Relaxed structures from a DFT study of Ni substituting for Co at the Σ11 (113)[1-10] symmetric tilt grain boundary in fluorite CoSi2

They can include metastable forms and reference structures, such as a clean host or a free molecule. Learned potentials proposed many of the starting structures, and made any amorphous part.

A periodic cell (Co31NiSi64), relaxed in r2SCAN:
96
Lattice="10.6311 0 0 0 10.6311 0 0 0 10.6311" pbc="T T T"
Si 1.323 1.327 1.325
Si 3.969 1.345 1.343
Si 6.657 1.34 1.339
Si 9.304 1.332 1.33
Si 1.327 3.988 1.326
Si 3.984 3.989 1.326
Si 6.643 3.993 1.33
Si 9.3 3.983 1.322
Si 1.328 6.642 1.322
Si 3.982 6.642 1.33
Si 6.644 6.637 1.325
Si 9.298 6.647 1.327
Si 1.321 9.303 1.33
Si 3.971 9.285 1.338
Si 6.656 9.29 1.343
Si 9.305 9.298 1.325
Co 2.659 0 2.651
Co 7.967 0 2.651
Co 5.313 2.653 2.651
Co 10.629 2.658 2.656
Co 2.655 5.315 2.656
Co 7.972 5.315 2.656
Co 5.313 7.977 2.651
Co 10.628 7.972 2.656
Si 1.327 1.329 3.986
Si 3.984 1.327 3.987
Si 6.643 1.332 3.99
Si 9.3 1.325 3.981
Si 1.328 3.984 3.983
Si 3.986 3.988 3.985
Si 6.641 3.983 3.981
Si 9.299 3.989 3.986
Si 1.326 6.647 3.986
Si 3.987 6.642 3.981
Si 6.64 6.647 3.985
Si 9.301 6.641 3.982
Si 1.328 9.301 3.981
Si 3.983 9.303 3.991
Si 6.644 9.298 3.986
Si 9.299 9.306 3.985
Co 5.313 0 5.313
Co 10.629 0 5.313
Co 2.655 2.658 5.313
Co 7.972 2.658 5.313
Co 5.313 5.315 5.313
Co 10.629 5.315 5.313
Co 2.655 7.972 5.313
Co 7.972 7.972 5.312
Si 1.328 1.324 6.641
Si 3.983 1.332 6.64
Si 6.644 1.327 6.635
Si 9.299 1.33 6.645
Si 1.326 3.989 6.644
Si 3.987 3.983 6.641
Si 6.64 3.988 6.645
Si 9.301 3.983 6.64
Si 1.327 6.641 6.64
Si 3.986 6.647 6.645
Si 6.641 6.642 6.641
Si 9.299 6.647 6.643
Si 1.327 9.306 6.645
Si 3.984 9.298 6.636
Si 6.643 9.303 6.639
Si 9.3 9.301 6.64
Co 2.659 -0.001 7.975
Co 7.967 0 7.975
Co 5.314 2.654 7.975
Co 10.629 2.658 7.97
Co 2.655 5.315 7.97
Co 7.972 5.315 7.97
Co 5.313 7.977 7.975
Co 10.628 7.972 7.97
Si 1.322 1.332 9.3
Si 3.971 1.341 9.283
Si 6.656 1.345 9.287
Si 9.305 1.327 9.296
Si 1.328 3.983 9.299
Si 3.983 3.993 9.3
Si 6.645 3.988 9.296
Si 9.298 3.988 9.303
Si 1.327 6.647 9.303
Si 3.984 6.637 9.296
Si 6.643 6.642 9.3
Si 9.3 6.642 9.299
Si 1.323 9.298 9.296
Si 3.969 9.29 9.287
Si 6.657 9.285 9.283
Si 9.304 9.303 9.3
Ni 5.313 0 10.628
Co 10.629 0 10.628
Co 2.66 2.653 10.629
Co 7.967 2.653 10.628
Co 5.313 5.315 10.628
Co 10.629 5.315 10.628
Co 2.659 7.977 10.628
Co 7.967 7.977 10.628

A periodic cell (Co59NiSi120), relaxed in r2SCAN with the first 26 atoms held:
180
Lattice="9.3966 6.233 0 -5.638 6.233 0 0 0 24.167" pbc="T T T"
Si -1.751 3.025 0.036
Si 1.753 2.995 0.038
Si 3.632 9.229 0.038
Si 0.128 9.258 0.036
Si -3.774 4.719 1.103
Si 3.744 4.719 1.103
Si 0.012 4.784 1.135
Si 1.891 11.017 1.135
Si -1.89 6.442 1.382
Si 5.627 6.442 1.382
Si 0.009 0.153 1.489
Si 1.889 6.386 1.489
Si 1.903 6.186 22.574
Si 3.783 12.419 22.574
Si -1.891 6.326 22.694
Si 5.626 6.326 22.694
Co -0.003 2.228 22.853
Co 1.876 8.461 22.853
Si -3.765 4.527 23.04
Si 3.752 4.527 23.04
Si -0.001 4.692 23.037
Si 1.878 10.925 23.037
Co -3.831 6.83 24.094
Co 3.687 6.83 24.094
Co 0.06 6.886 24.142
Co 7.578 6.886 24.142
Co -1.873 4.11 2.031
Co 5.644 4.11 2.031
Co 1.87 4.045 2.054
Co 3.749 10.279 2.055
Si 1.882 1.766 2.289
Si -0.001 8.032 2.286
Si 3.762 8 2.289
Si 7.516 8.033 2.286
Si -0.012 3.491 3.291
Si 3.768 3.49 3.275
Si 1.867 9.725 3.291
Si 5.647 9.723 3.276
Co -0.003 1.213 3.482
Co -1.875 7.442 3.452
Co 1.877 7.447 3.482
Co 5.643 7.442 3.453
Si 1.878 5.192 4.049
Si 3.757 11.425 4.049
Si -1.878 5.199 4.055
Si 5.64 5.199 4.055
Si -3.753 6.879 4.722
Si -0.006 6.891 4.744
Si 3.765 6.88 4.722
Si 7.511 6.891 4.746
Co -3.758 4.629 5.252
Co -0.002 4.635 5.262
Co 3.76 4.629 5.252
Co 1.877 10.869 5.263
Si -1.874 8.554 5.547
Si 5.644 8.554 5.547
Si -0.005 2.328 5.554
Si 1.875 8.561 5.554
Si -1.883 4.061 6.443
Si 1.88 4.054 6.43
Si 5.635 4.061 6.442
Si 3.759 10.288 6.431
Co 1.879 1.744 6.725
Co 3.76 7.978 6.725
Co -0.001 7.995 6.765
Co 7.516 7.995 6.767
Si -3.766 5.734 7.249
Si 3.752 5.734 7.247
Si 0.008 5.738 7.253
Si 7.526 5.738 7.254
Si 1.884 7.423 7.949
Si 0.005 1.19 7.952
Si -1.886 7.422 7.953
Si 5.631 7.424 7.956
Co -1.882 5.185 8.507
Co 1.88 5.174 8.507
Co 5.636 5.186 8.508
Co 3.76 11.407 8.51
Si -1.885 2.895 8.742
Si 1.885 2.856 8.674
Si -0.005 9.128 8.738
Si 3.767 9.09 8.675
Si -3.679 4.596 9.699
Si -0.071 4.618 9.68
Si 3.837 4.595 9.695
Si 1.809 10.849 9.678
Co 0.029 2.332 9.999
Co -1.904 8.515 10.008
Co 5.613 8.514 10.015
Co 1.91 8.565 9.995
Si -0.022 0.056 10.492
Si 1.858 6.288 10.488
Si -1.868 6.148 10.608
Si 5.65 6.153 10.603
Co 1.882 4.014 10.767
Co 3.762 10.247 10.77
Si 0.006 7.942 10.949
Si 1.881 1.549 10.952
Si 3.759 7.783 10.955
Si 7.524 7.947 10.957
Co 7.589 5.643 12.022
Co 0.07 5.651 12.011
Si 3.631 3.212 12.111
Si 0.126 3.253 12.121
Co -3.813 5.59 12.066
Co 3.698 5.588 12.071
Si 2.003 9.474 12.112
Si 5.514 9.451 12.122
Si 1.874 1.466 13.217
Si 3.738 7.698 13.22
Si 0.012 7.76 13.178
Si 7.536 7.762 13.188
Si 5.649 6.038 13.423
Si -1.868 6.037 13.471
Si 1.861 6.101 13.571
Si 3.76 12.332 13.568
Co 0.014 2.201 14.137
Co -1.88 8.38 14.117
Co 1.88 8.445 14.139
Co 5.629 8.351 14.119
Si 3.738 4.449 14.343
Si 1.896 10.72 14.34
Si -3.759 4.439 14.375
Si -0.001 4.478 14.379
Si -1.885 2.757 15.358
Si 1.891 2.755 15.377
Si -0.011 8.965 15.363
Si 3.768 8.991 15.374
Co -1.885 5.034 15.538
Ni 5.632 5.045 15.531
Co 1.891 5.036 15.566
Co 3.754 11.269 15.564
Si 0.007 1.059 16.133
Si -1.885 7.274 16.138
Si 1.88 7.289 16.133
Si 5.636 7.305 16.154
Si -3.755 5.587 16.828
Si -0.005 5.597 16.806
Si 3.746 5.599 16.844
Si 7.53 5.609 16.819
Co 1.882 1.611 17.348
Co -0.002 7.848 17.337
Co 3.761 7.845 17.347
Co 7.516 7.849 17.336
Si -1.885 3.923 17.634
Si 1.88 3.915 17.64
Si 5.632 3.906 17.648
Si 3.766 10.149 17.64
Si -0.001 2.19 18.516
Si -1.879 8.411 18.531
Si 1.88 8.419 18.518
Si 5.642 8.422 18.533
Co 0 4.5 18.81
Co 3.765 4.482 18.843
Co 1.874 10.734 18.802
Co -3.758 4.485 18.851
Si -3.766 6.74 19.34
Si 0.006 6.742 19.335
Si 3.75 6.741 19.342
Si 7.525 6.745 19.337
Si -1.873 5.055 20.041
Si 1.877 5.054 20.035
Si 5.645 5.056 20.047
Si 3.751 11.287 20.035
Co -0.001 1.069 20.592
Co -1.877 7.291 20.594
Co 1.879 7.302 20.592
Co 5.64 7.291 20.591
Si 3.765 3.349 20.823
Si -0.008 3.386 20.76
Si 1.872 9.621 20.758
Si 5.643 9.583 20.826
Si 1.951 1.624 21.766
Si -0.079 7.878 21.785
Si 3.83 7.858 21.766
Si 7.438 7.879 21.784
Co 1.85 3.909 22.079
Co -1.854 3.96 22.096
Co 5.663 3.959 22.096
Co 3.728 10.143 22.079

A periodic cell (Co59NiSi120), relaxed in r2SCAN with the first 26 atoms held:
180
Lattice="9.3966 6.233 0 -5.638 6.233 0 0 0 24.167" pbc="T T T"
Si -1.751 3.025 0.036
Si 1.753 2.995 0.038
Si 3.632 9.229 0.038
Si 0.128 9.258 0.036
Si -3.774 4.719 1.103
Si 3.744 4.719 1.103
Si 0.012 4.784 1.135
Si 1.891 11.017 1.135
Si -1.89 6.442 1.382
Si 5.627 6.442 1.382
Si 0.009 0.153 1.489
Si 1.889 6.386 1.489
Si 1.903 6.186 22.574
Si 3.783 12.419 22.574
Si -1.891 6.326 22.694
Si 5.626 6.326 22.694
Co -0.003 2.228 22.853
Co 1.876 8.461 22.853
Si -3.765 4.527 23.04
Si 3.752 4.527 23.04
Si -0.001 4.692 23.037
Si 1.878 10.925 23.037
Co -3.831 6.83 24.094
Co 3.687 6.83 24.094
Co 0.06 6.886 24.142
Co 7.578 6.886 24.142
Co -1.873 4.11 2.032
Co 5.644 4.11 2.031
Co 1.87 4.046 2.055
Co 3.749 10.279 2.055
Si 1.883 1.767 2.289
Si -0.001 8.033 2.285
Si 3.762 8 2.289
Si 7.516 8.033 2.286
Si -0.012 3.493 3.291
Si 3.768 3.491 3.276
Si 1.867 9.726 3.291
Si 5.648 9.725 3.276
Co -0.003 1.215 3.483
Co -1.874 7.443 3.453
Co 1.876 7.448 3.482
Co 5.643 7.444 3.453
Si 1.877 5.194 4.048
Si 3.757 11.427 4.049
Si -1.877 5.201 4.055
Si 5.64 5.201 4.054
Si -3.753 6.882 4.723
Si -0.006 6.894 4.745
Si 3.764 6.882 4.723
Si 7.511 6.894 4.746
Co -3.757 4.631 5.252
Co -0.002 4.638 5.262
Co 3.76 4.631 5.251
Co 1.877 10.871 5.262
Si -1.873 8.557 5.547
Si 5.644 8.557 5.547
Si -0.004 2.331 5.555
Si 1.874 8.564 5.554
Si -1.882 4.065 6.443
Si 1.88 4.058 6.43
Si 5.635 4.065 6.442
Si 3.759 10.292 6.43
Co 1.881 1.748 6.727
Co 3.759 7.982 6.726
Co -0.002 7.999 6.766
Co 7.515 8 6.767
Si -3.764 5.739 7.247
Si 3.752 5.738 7.246
Si 0.008 5.742 7.252
Si 7.525 5.744 7.251
Si 1.884 7.427 7.949
Si 0.006 1.196 7.952
Si -1.885 7.429 7.959
Si 5.631 7.429 7.957
Co -1.881 5.191 8.508
Co 1.88 5.177 8.506
Co 5.634 5.192 8.506
Co 3.76 11.414 8.505
Si -1.886 2.9 8.742
Si 1.888 2.861 8.677
Si -0.007 9.134 8.739
Si 3.768 9.097 8.673
Si -3.679 4.603 9.696
Si -0.07 4.622 9.678
Si 3.837 4.602 9.697
Si 1.81 10.86 9.67
Co 0.029 2.338 10
Co -1.899 8.522 10.018
Co 5.611 8.52 10.016
Co 1.908 8.574 9.994
Si -0.022 0.064 10.488
Si 1.856 6.297 10.477
Si -1.867 6.156 10.607
Si 5.649 6.158 10.605
Co 1.882 4.021 10.773
Co 3.762 10.256 10.765
Si 1.881 1.556 10.954
Si 3.753 7.795 10.955
Si 0.013 7.96 10.962
Si 7.523 7.953 10.958
Co 7.584 5.65 12.021
Co 0.074 5.651 12.009
Si 3.624 3.219 12.123
Si 0.127 3.25 12.124
Co -3.817 5.594 12.058
Co 3.695 5.59 12.057
Si 1.994 9.511 12.091
Si 5.511 9.459 12.119
Si 1.867 1.462 13.218
Si -0.004 7.724 13.187
Si 3.754 7.67 13.211
Si 7.529 7.76 13.188
Si -1.878 6.021 13.463
Si 5.645 6.032 13.461
Si 1.87 6.054 13.553
Si 3.755 12.331 13.571
Co 0.008 2.194 14.14
Co -1.884 8.36 14.12
Ni 1.886 8.435 14.131
Co 5.623 8.365 14.116
Si -3.758 4.444 14.369
Si 3.761 4.434 14.375
Si -0.01 4.465 14.386
Si 1.88 10.743 14.353
Si -1.892 2.748 15.362
Si 1.889 2.752 15.376
Si -0.032 8.981 15.369
Si 3.789 8.981 15.384
Co -1.889 5.03 15.538
Co 5.64 5.02 15.529
Co 1.883 5.039 15.56
Co 3.755 11.25 15.559
Si 0.001 1.043 16.133
Si -1.888 7.27 16.145
Si 5.641 7.265 16.139
Si 1.882 7.274 16.154
Si -3.759 5.581 16.829
Si -0.011 5.59 16.808
Si 3.771 5.578 16.828
Si 7.512 5.592 16.809
Co 1.878 1.606 17.346
Co 0.001 7.845 17.332
Co 3.76 7.838 17.341
Co 7.516 7.842 17.336
Si -1.887 3.916 17.634
Si 1.883 3.914 17.637
Si 5.634 3.92 17.636
Si 3.762 10.146 17.643
Si -0.003 2.186 18.516
Si -1.877 8.412 18.526
Si 1.88 8.419 18.52
Si 5.64 8.412 18.527
Co -0.001 4.497 18.809
Co 3.76 4.479 18.848
Co 1.879 10.729 18.811
Co -3.758 4.478 18.851
Si -3.767 6.736 19.339
Si 0.007 6.741 19.333
Si 3.751 6.736 19.338
Si 7.524 6.74 19.335
Si -1.873 5.051 20.04
Si 1.875 5.052 20.036
Si 5.644 5.052 20.041
Si 3.754 11.285 20.038
Co -0.001 1.068 20.593
Co -1.876 7.288 20.59
Co 1.879 7.301 20.592
Co 5.64 7.289 20.59
Si 3.764 3.346 20.825
Si -0.007 3.385 20.76
Si 1.872 9.618 20.762
Si 5.643 9.579 20.826
Si 1.951 1.623 21.764
Si -0.08 7.878 21.783
Si 3.83 7.856 21.765
Si 7.438 7.878 21.784
Co 1.85 3.908 22.081
Co -1.854 3.959 22.096
Co 5.662 3.959 22.096
Co 3.729 10.141 22.082

A periodic cell (Co59NiSi120), relaxed in r2SCAN with the first 26 atoms held:
180
Lattice="9.3966 6.233 0 -5.638 6.233 0 0 0 24.167" pbc="T T T"
Si -1.751 3.025 0.036
Si 1.753 2.995 0.038
Si 3.632 9.229 0.038
Si 0.128 9.258 0.036
Si -3.774 4.719 1.103
Si 3.744 4.719 1.103
Si 0.012 4.784 1.135
Si 1.891 11.017 1.135
Si -1.89 6.442 1.382
Si 5.627 6.442 1.382
Si 0.009 0.153 1.489
Si 1.889 6.386 1.489
Si 1.903 6.186 22.574
Si 3.783 12.419 22.574
Si -1.891 6.326 22.694
Si 5.626 6.326 22.694
Co -0.003 2.228 22.853
Co 1.876 8.461 22.853
Si -3.765 4.527 23.04
Si 3.752 4.527 23.04
Si -0.001 4.692 23.037
Si 1.878 10.925 23.037
Co -3.831 6.83 24.094
Co 3.687 6.83 24.094
Co 0.06 6.886 24.142
Co 7.578 6.886 24.142
Co -1.873 4.11 2.031
Co 5.644 4.11 2.031
Co 1.869 4.045 2.054
Co 3.749 10.279 2.054
Si 1.882 1.767 2.288
Si -0.001 8.033 2.285
Si 3.762 8.001 2.288
Si 7.516 8.033 2.285
Si -0.013 3.492 3.289
Si 3.768 3.49 3.273
Si 1.867 9.726 3.29
Si 5.647 9.725 3.275
Co -0.003 1.215 3.481
Co -1.875 7.443 3.451
Co 1.876 7.449 3.482
Co 5.643 7.444 3.453
Si 1.876 5.194 4.046
Si 3.757 11.427 4.048
Si -1.879 5.201 4.053
Si 5.64 5.202 4.052
Si -3.753 6.882 4.721
Si -0.007 6.894 4.743
Si 3.764 6.883 4.722
Si 7.511 6.895 4.745
Co 3.759 4.631 5.247
Co -3.758 4.632 5.251
Co -0.004 4.637 5.258
Co 1.877 10.872 5.261
Si -1.874 8.557 5.544
Si 5.643 8.558 5.547
Si -0.006 2.331 5.553
Si 1.874 8.565 5.552
Si -1.883 4.066 6.442
Si 1.878 4.056 6.423
Si 5.634 4.065 6.436
Si 3.759 10.294 6.43
Co 1.879 1.748 6.723
Co 3.758 7.984 6.726
Co -0.003 8 6.763
Co 7.515 8 6.767
Si -3.766 5.739 7.247
Si 0.002 5.744 7.246
Si 3.75 5.741 7.236
Si 7.526 5.744 7.249
Si 1.882 7.43 7.946
Si 0.005 1.197 7.951
Si -1.888 7.427 7.954
Si 5.631 7.43 7.954
Co -1.884 5.191 8.507
Co 1.873 5.178 8.494
Co 5.637 5.19 8.5
Co 3.759 11.416 8.508
Si -1.885 2.902 8.74
Si 1.882 2.861 8.673
Si -0.003 9.13 8.735
Si 3.766 9.101 8.674
Si 3.828 4.587 9.641
Si -3.683 4.607 9.697
Si -0.069 4.622 9.674
Si 1.811 10.856 9.671
Co 0.031 2.342 10.001
Co -1.904 8.521 10.009
Co 5.61 8.527 10.012
Co 1.91 8.574 9.998
Si -0.029 0.065 10.492
Si 1.833 6.308 10.455
Si -1.863 6.152 10.61
Si 5.655 6.173 10.577
Co 1.9 4.038 10.767
Co 3.758 10.257 10.773
Si 1.88 1.551 10.949
Si 3.757 7.8 10.959
Si 0.004 7.961 10.959
Si 7.524 7.96 10.956
Co 0.087 5.661 12.013
Co 7.567 5.658 12.014
Si 3.59 3.171 12.129
Si 0.14 3.262 12.121
Co -3.817 5.598 12.057
Ni 3.697 5.568 12.073
Si 1.989 9.501 12.122
Si 5.52 9.469 12.118
Si 1.867 1.456 13.219
Si 3.741 7.706 13.214
Si 0.012 7.765 13.188
Si 7.534 7.77 13.185
Si -1.865 6.031 13.465
Si 5.665 6.05 13.501
Si 1.857 6.112 13.604
Si 3.744 12.327 13.568
Co 0.011 2.203 14.135
Co -1.886 8.363 14.126
Co 1.888 8.44 14.138
Co 5.627 8.37 14.113
Si -3.758 4.447 14.372
Si 3.764 4.425 14.408
Si -0.003 4.477 14.379
Si 1.882 10.713 14.385
Si 1.887 2.747 15.382
Si -1.889 2.754 15.361
Si -0.007 8.983 15.369
Si 3.771 8.993 15.376
Co -1.884 5.034 15.538
Co 5.636 5.032 15.547
Co 1.885 5.029 15.571
Co 3.765 11.27 15.567
Si 0.004 1.056 16.134
Si -1.882 7.275 16.147
Si 1.881 7.287 16.137
Si 5.638 7.278 16.14
Si -3.752 5.587 16.832
Si -0.005 5.596 16.811
Si 3.766 5.588 16.84
Si 7.515 5.599 16.812
Co 0 7.845 17.34
Co 3.761 7.845 17.346
Co 7.517 7.849 17.336
Co 1.882 1.609 17.353
Si -1.884 3.923 17.634
Si 1.885 3.914 17.644
Si 5.633 3.919 17.639
Si 3.765 10.151 17.64
Si -0.001 2.188 18.518
Si -1.875 8.414 18.532
Si 1.88 8.422 18.517
Si 5.642 8.416 18.527
Co 0.001 4.499 18.812
Co 1.88 10.732 18.812
Co -3.756 4.481 18.852
Co 3.76 4.481 18.855
Si -3.766 6.738 19.342
Si 0.008 6.742 19.337
Si 3.752 6.738 19.339
Si 7.525 6.743 19.334
Si -1.872 5.053 20.042
Si 1.875 5.053 20.039
Si 5.646 5.053 20.042
Si 3.755 11.286 20.038
Co -0.001 1.068 20.594
Co -1.877 7.289 20.594
Co 1.88 7.302 20.593
Co 5.641 7.29 20.591
Si 3.764 3.346 20.828
Si -0.007 3.385 20.761
Si 1.873 9.619 20.761
Si 5.644 9.58 20.826
Si 1.951 1.624 21.767
Si -0.079 7.878 21.784
Si 3.831 7.857 21.766
Si 7.438 7.878 21.785
Co 1.85 3.908 22.082
Co -1.854 3.959 22.096
Co 5.663 3.96 22.096
Co 3.729 10.141 22.082

A periodic cell (Co59NiSi120), relaxed in r2SCAN with the first 26 atoms held:
180
Lattice="9.3966 6.233 0 -5.638 6.233 0 0 0 24.167" pbc="T T T"
Si -1.751 3.025 0.036
Si 1.753 2.995 0.038
Si 3.632 9.229 0.038
Si 0.128 9.258 0.036
Si -3.774 4.719 1.103
Si 3.744 4.719 1.103
Si 0.012 4.784 1.135
Si 1.891 11.017 1.135
Si -1.89 6.442 1.382
Si 5.627 6.442 1.382
Si 0.009 0.153 1.489
Si 1.889 6.386 1.489
Si 1.903 6.186 22.574
Si 3.783 12.419 22.574
Si -1.891 6.326 22.694
Si 5.626 6.326 22.694
Co -0.003 2.228 22.853
Co 1.876 8.461 22.853
Si -3.765 4.527 23.04
Si 3.752 4.527 23.04
Si -0.001 4.692 23.037
Si 1.878 10.925 23.037
Co -3.831 6.83 24.094
Co 3.687 6.83 24.094
Co 0.06 6.886 24.142
Co 7.578 6.886 24.142
Co -1.873 4.11 2.031
Co 5.644 4.11 2.032
Co 1.87 4.046 2.054
Co 3.749 10.279 2.055
Si 1.882 1.767 2.289
Si -0.001 8.033 2.286
Si 3.761 8 2.289
Si 7.516 8.033 2.286
Si -0.013 3.492 3.29
Si 3.768 3.492 3.276
Si 1.867 9.726 3.291
Si 5.647 9.724 3.275
Co -0.003 1.215 3.482
Co -1.875 7.444 3.453
Co 1.876 7.448 3.482
Co 5.642 7.443 3.453
Si 1.877 5.194 4.048
Si 3.756 11.427 4.048
Si -1.879 5.201 4.054
Si 5.639 5.201 4.055
Si -3.754 6.882 4.723
Si -0.007 6.894 4.745
Si 3.764 6.882 4.723
Si 7.511 6.894 4.745
Co -3.759 4.631 5.251
Co -0.003 4.638 5.261
Co 3.759 4.631 5.251
Co 1.877 10.871 5.263
Si -1.875 8.557 5.547
Si 5.642 8.556 5.548
Si -0.006 2.331 5.554
Si 1.873 8.564 5.554
Si -1.883 4.063 6.441
Si 1.878 4.059 6.429
Si 5.634 4.065 6.442
Si 3.758 10.292 6.431
Co 1.878 1.748 6.726
Co 3.757 7.982 6.727
Co -0.003 8 6.766
Co 7.515 7.998 6.766
Si -3.768 5.738 7.246
Si 0.006 5.743 7.25
Si 3.75 5.739 7.246
Si 7.525 5.742 7.253
Si 0.004 1.194 7.953
Si -1.888 7.428 7.954
Si 1.882 7.43 7.953
Si 5.63 7.428 7.955
Co -1.884 5.189 8.502
Co 1.877 5.181 8.505
Co 5.635 5.191 8.505
Co 3.759 11.411 8.508
Si -1.885 2.898 8.741
Si 1.884 2.864 8.674
Si -0.006 9.135 8.739
Si 3.764 9.094 8.677
Si -3.68 4.599 9.695
Si -0.073 4.622 9.674
Si 3.833 4.607 9.688
Si 1.808 10.858 9.68
Co 0.031 2.338 10.001
Co -1.906 8.524 10.011
Co 5.612 8.518 10.013
Co 1.903 8.573 10.004
Si -0.022 0.062 10.488
Si 1.853 6.298 10.486
Si -1.869 6.157 10.595
Si 5.649 6.155 10.606
Co 1.879 4.026 10.767
Co 3.762 10.252 10.77
Si 1.883 1.561 10.956
Si 3.758 7.788 10.955
Si 7.524 7.95 10.956
Si -0.001 7.959 10.96
Co 0.063 5.652 12.013
Co 7.59 5.652 12.011
Si 3.638 3.249 12.092
Si 0.123 3.254 12.122
Co -3.813 5.588 12.058
Co 3.703 5.595 12.064
Si 2.014 9.487 12.125
Si 5.514 9.452 12.12
Si 1.856 1.436 13.211
Si 0.033 7.733 13.184
Si 3.749 7.696 13.219
Si 7.537 7.76 13.188
Si -1.871 5.989 13.441
Si 5.658 6.042 13.466
Si 1.873 6.087 13.569
Si 3.745 12.314 13.569
Co 0.018 2.192 14.139
Ni -1.884 8.364 14.11
Co 1.888 8.428 14.14
Co 5.635 8.366 14.118
Si -3.762 4.436 14.379
Si 0 4.468 14.381
Si 3.763 4.476 14.353
Si 1.878 10.709 14.374
Si 1.874 2.747 15.384
Si -1.885 2.754 15.361
Si 0.014 8.984 15.368
Si 3.771 8.981 15.377
Co -1.882 5.043 15.531
Co 5.628 5.021 15.53
Co 1.891 5.017 15.559
Co 3.76 11.26 15.567
Si -0.002 1.045 16.138
Si 1.888 7.274 16.135
Si 5.637 7.269 16.138
Si -1.881 7.267 16.16
Si -3.756 5.58 16.83
Si 0.003 5.59 16.804
Si 3.767 5.582 16.834
Si 7.508 5.592 16.806
Co 1.884 1.607 17.344
Co 0 7.844 17.33
Co 3.763 7.837 17.348
Co 7.515 7.844 17.335
Si -1.885 3.92 17.63
Si 1.886 3.914 17.644
Si 5.633 3.92 17.637
Si 3.763 10.143 17.64
Si -0.001 2.186 18.514
Si -1.874 8.413 18.532
Si 1.88 8.419 18.515
Si 5.642 8.413 18.528
Co -3.756 4.479 18.85
Co 0 4.498 18.808
Co 1.879 10.731 18.81
Co 3.761 4.478 18.852
Si -3.765 6.736 19.338
Si 0.008 6.742 19.333
Si 3.752 6.736 19.341
Si 7.524 6.741 19.334
Si -1.872 5.052 20.04
Si 1.874 5.052 20.037
Si 5.646 5.052 20.043
Si 3.754 11.285 20.036
Co 0.001 1.069 20.591
Co -1.876 7.288 20.592
Co 1.878 7.301 20.591
Co 5.641 7.289 20.592
Si 3.765 3.346 20.828
Si -0.007 3.385 20.759
Si 1.872 9.618 20.76
Si 5.644 9.579 20.826
Si 1.951 1.623 21.765
Si -0.079 7.878 21.784
Si 3.83 7.857 21.765
Si 7.439 7.878 21.783
Co 1.85 3.908 22.081
Co -1.854 3.959 22.096
Co 5.663 3.959 22.097
Co 3.729 10.142 22.081
